Relaxed structures from a DFT study of an interstitial N2 molecule in amorphous Ga-Zn oxide (Ga:Zn = 1:1)

They can include metastable forms and reference structures, such as a clean host or a free molecule. Learned potentials proposed many of the starting structures, and made any amorphous part.

A periodic cell (Ga36N2O90Zn36), relaxed in r2SCAN:
164
Lattice="12.65 0 0 0 12.65 0 0 0 12.65" pbc="T T T"
O 5.179 3.24 0.13
O 7.187 10.097 0.164
Zn 10.694 0.141 0.437
O 10.245 9.249 0.375
O 5.633 0.434 0.461
N 7.146 4.799 0.486
Ga 6.552 8.404 0.553
Ga 9.251 3.114 0.744
O 11.165 6.494 0.697
Ga 3.95 12.319 0.732
N 6.55 5.665 0.785
Ga 3.873 4.252 0.94
O 4.277 10.51 0.976
Zn 7.131 11.915 0.952
O 10.694 1.976 1.053
O 2.491 3.028 1.145
Zn 9.589 7.533 1.071
Ga 6.127 2.072 1.164
Zn 2.555 9.483 1.197
O 1.195 5.901 1.293
Zn 11.729 9.925 1.269
O 0.938 10.634 1.29
O 7.902 2.109 1.626
O 9.539 4.492 1.924
Ga 12.113 5.621 2
O 11.314 11.841 2.045
O 4.014 5.626 2.126
O 0.597 1.182 2.327
O 3.387 0.338 2.367
O 6.191 8.323 2.363
Ga 2.351 1.823 2.526
Ga 11.703 2.263 2.511
Ga 0.47 11.994 2.461
Ga 2.388 6.429 2.561
O 2.394 8.264 2.679
O 5.346 2.473 2.818
O 12.378 3.946 2.794
O 6.487 11.971 2.869
Zn 5.513 6.608 3.003
O 9.157 7.242 2.972
Zn 5.272 10.17 3.028
O 11.678 9.256 3.138
Ga 8.647 5.389 3.225
Zn 5.091 0.56 3.384
O 6.787 5.173 3.413
Zn 8.52 1.853 3.508
O 8.81 10.114 3.526
Zn 10.422 11.044 3.546
O 11.89 6.492 3.654
Zn 0.882 9.303 3.78
Ga 10.692 7.893 3.902
Zn 7.7 8.566 3.871
O 9.09 0.136 4.119
O 10.674 2.222 4.091
Ga 6.091 3.604 4.132
O 0.979 11.292 4.075
O 2.26 2.472 4.218
O 2.038 5.65 4.205
O 3.71 10.327 4.182
Zn 1.07 3.937 4.272
Ga 7.706 11.44 4.275
Zn 3.363 8.529 4.616
O 6.454 9.972 4.638
Zn 10.972 4.098 4.812
O 9.331 4.947 4.838
O 4.631 7.028 4.765
O 7.444 2.676 4.926
O 4.371 0.738 5.179
O 4.619 3.822 5.235
Zn 0.503 6.512 5.229
O 1.526 8.291 5.323
O 11.118 11.634 5.301
Ga 10.52 0.802 5.353
Zn 3.587 5.468 5.405
O 7.577 7.447 5.424
Ga 3.567 2.353 5.511
Zn 3.385 11.574 5.547
O 12.585 4.458 5.736
O 10.633 8.403 5.678
Ga 0.316 11.855 5.712
O 12.413 1.054 6.088
Ga 5.948 7.093 6.127
O 7.327 12.05 6.081
Zn 8.335 5.815 6.239
Zn 5.689 0.327 6.543
Zn 6.189 10.076 6.483
Zn 10.816 10.151 6.64
O 1.943 12.332 6.614
O 9.475 1.327 6.845
Zn 7.736 2.729 6.848
O 6.515 5.523 6.969
O 2.608 2.543 7.121
O 0.17 10.467 7.114
O 4.715 11.295 7.07
O 3.121 5.655 7.25
O 12.568 6.861 7.179
Ga 10.79 7.383 7.235
Zn 0.989 8.594 7.157
Ga 1.195 1.297 7.256
O 5.13 8.25 7.312
Ga 8.519 12.42 7.433
O 9.795 5.92 7.454
O 6.167 1.841 7.575
Zn 0.028 4.893 7.596
O 9.563 11.003 7.77
Zn 3.487 7.32 8.213
O 7.068 9.92 8.17
Ga 3.006 4.102 8.261
Zn 10.169 2.191 8.531
O 10.433 8.696 8.466
O 8.57 3.407 8.646
Ga 1.096 11.277 8.572
O 2.136 8.606 8.667
O 11.422 3.744 8.836
Zn 5.98 5.353 8.77
Ga 8.764 9.571 8.809
O 0.603 0.487 8.855
O 1.325 4.262 8.915
Ga 4.459 11.139 8.869
Ga 6.037 8.548 9.032
O 7.904 0.227 9.123
Zn 9.871 4.954 9.064
O 4.539 4.137 9.239
Ga 6.331 1.162 9.271
O 2.731 11.545 9.334
O 4.998 6.947 9.562
O 7.75 8.051 9.643
O 5.046 0.004 9.765
O 10.528 0.878 9.827
O 4.938 9.743 9.944
O 0.376 10.342 10.013
Zn 11.296 9.458 10.111
Ga 0.086 3.731 10.166
Zn 3.229 0.494 10.309
Ga 12.208 0.721 10.429
Ga 7.871 3.536 10.415
O 7.202 5.271 10.355
Ga 1.45 8.637 10.435
O 6.353 2.493 10.539
O 9.467 10.309 10.451
Zn 9.166 12.389 10.501
O 9.95 6.172 10.593
O 3.142 2.339 10.699
Ga 8.214 6.753 10.825
Ga 4.648 3.329 10.918
O 2.413 7.088 10.939
O 12.347 8.007 10.921
O 0.301 2.24 11.166
Ga 4.187 6.731 11.203
O -0.001 5.069 11.389
Ga 11.508 6.502 11.529
O 9.149 3.209 11.607
Zn 4.275 9.713 11.727
O 2.305 9.624 11.84
O 3.678 5.028 11.872
Zn 1.142 11.233 11.91
O 12.132 12.245 11.858
Zn 1.668 5.739 12.056
O 2.565 0.065 12.217
Zn 1.928 2.031 12.19
Ga 8.934 10.211 12.239
O 5.006 7.942 12.317
O 8.042 7.488 12.523
O 8.921 12.101 12.499

A periodic cell (Ga36N2O90Zn36), relaxed in HSE06:
164
Lattice="12.65 0 0 0 12.65 0 0 0 12.65" pbc="T T T"
O 5.18 3.243 0.128
O 7.2 10.09 0.171
Zn 10.7 0.143 0.437
O 10.243 9.248 0.375
O 5.634 0.438 0.472
N 7.152 4.806 0.475
Ga 6.555 8.404 0.555
O 11.165 6.478 0.688
Ga 3.953 12.323 0.734
Ga 9.251 3.114 0.753
N 6.54 5.651 0.777
Ga 3.871 4.25 0.935
Zn 7.127 11.908 0.949
O 4.271 10.519 0.963
O 10.692 1.977 1.063
O 2.497 3.022 1.141
Zn 9.592 7.526 1.063
Ga 6.13 2.077 1.16
Zn 2.555 9.496 1.201
O 1.193 5.901 1.297
Zn 11.72 9.923 1.286
O 0.933 10.639 1.292
O 7.901 2.111 1.627
O 9.524 4.49 1.93
Ga 12.114 5.626 1.998
O 11.312 11.836 2.046
O 4.006 5.626 2.117
O 0.593 1.179 2.334
O 3.389 0.349 2.359
O 6.191 8.321 2.361
Ga 2.344 1.823 2.522
Ga 11.704 2.263 2.513
Ga 0.462 11.992 2.463
Ga 2.387 6.43 2.559
O 2.387 8.261 2.675
O 5.361 2.474 2.815
O 12.37 3.948 2.788
O 6.488 11.971 2.876
Zn 5.506 6.606 3.007
O 9.165 7.244 2.971
Zn 5.282 10.168 3.047
O 11.674 9.254 3.145
Ga 8.644 5.396 3.228
Zn 5.091 0.569 3.377
O 6.786 5.172 3.407
Zn 8.515 1.846 3.511
O 8.813 10.122 3.542
O 11.89 6.5 3.645
Zn 10.422 11.053 3.558
Zn 0.878 9.306 3.782
Ga 10.69 7.894 3.904
Zn 7.702 8.576 3.871
O 9.093 0.138 4.133
O 10.688 2.214 4.096
Ga 6.093 3.605 4.13
O 0.964 11.294 4.075
O 2.262 2.483 4.206
O 2.041 5.653 4.202
O 3.715 10.317 4.19
Zn 1.065 3.946 4.263
Ga 7.707 11.442 4.281
Zn 3.348 8.521 4.614
O 6.463 9.98 4.648
Zn 10.964 4.095 4.8
O 9.33 4.958 4.836
O 4.627 7.027 4.77
O 7.447 2.686 4.922
O 4.377 0.744 5.176
O 4.616 3.814 5.223
Zn 0.499 6.513 5.223
O 1.516 8.292 5.324
O 11.121 11.64 5.311
Ga 10.524 0.802 5.361
Zn 3.589 5.463 5.405
O 7.561 7.449 5.415
Ga 3.562 2.35 5.5
Zn 3.396 11.577 5.547
O 12.577 4.464 5.723
O 10.629 8.403 5.678
Ga 0.317 11.858 5.714
O 12.415 1.052 6.098
Ga 5.942 7.093 6.13
O 7.333 12.055 6.084
Zn 8.331 5.835 6.234
Zn 5.69 0.324 6.54
Zn 6.191 10.077 6.492
Zn 10.819 10.157 6.647
O 1.944 12.337 6.595
Zn 7.738 2.701 6.848
O 9.478 1.319 6.851
O 6.512 5.535 6.972
O 2.609 2.537 7.112
O 0.177 10.474 7.119
O 4.72 11.296 7.073
O 12.555 6.861 7.173
Ga 10.784 7.388 7.231
Zn 0.981 8.59 7.159
Ga 1.204 1.286 7.254
O 3.13 5.649 7.251
O 5.138 8.246 7.32
Ga 8.52 12.415 7.438
O 9.778 5.942 7.46
O 6.174 1.825 7.583
Zn 0.021 4.891 7.584
O 9.557 10.999 7.775
Zn 3.493 7.316 8.223
O 7.077 9.906 8.172
Ga 3.007 4.098 8.253
Zn 10.167 2.193 8.54
O 10.432 8.7 8.46
Ga 1.087 11.276 8.584
O 8.572 3.402 8.657
O 2.122 8.585 8.672
O 11.419 3.755 8.833
Zn 5.973 5.353 8.773
Ga 8.765 9.568 8.816
O 0.602 0.483 8.85
O 1.323 4.246 8.893
Ga 4.456 11.139 8.866
Ga 6.039 8.549 9.037
O 7.905 0.223 9.125
Zn 9.862 4.957 9.056
O 4.53 4.137 9.242
Ga 6.337 1.155 9.278
O 2.73 11.553 9.312
O 4.999 6.949 9.572
O 7.747 8.055 9.657
O 10.534 0.879 9.831
O 5.053 12.646 9.76
O 4.937 9.745 9.937
O 0.376 10.337 10.017
Zn 11.299 9.445 10.106
Ga 0.088 3.739 10.152
Zn 3.248 0.486 10.317
O 7.213 5.269 10.347
Ga 12.212 0.73 10.425
Ga 7.869 3.534 10.419
Ga 1.448 8.632 10.44
O 6.35 2.496 10.531
O 9.469 10.302 10.455
Zn 9.176 12.38 10.495
O 9.947 6.173 10.593
O 3.153 2.332 10.701
Ga 8.213 6.753 10.828
Ga 4.648 3.328 10.916
O 12.347 7.997 10.92
O 2.421 7.096 10.957
O 0.309 2.249 11.145
Ga 4.19 6.732 11.21
O 0.009 5.078 11.367
Ga 11.505 6.495 11.522
O 9.131 3.211 11.622
Zn 4.266 9.704 11.721
O 2.299 9.621 11.839
O 3.682 5.032 11.875
Zn 1.146 11.236 11.917
O 12.144 12.263 11.854
Zn 1.666 5.745 12.059
O 2.576 0.066 12.214
Zn 1.931 2.031 12.179
Ga 8.941 10.213 12.241
O 5.015 7.944 12.313
O 8.034 7.475 12.527
O 8.928 12.095 12.496
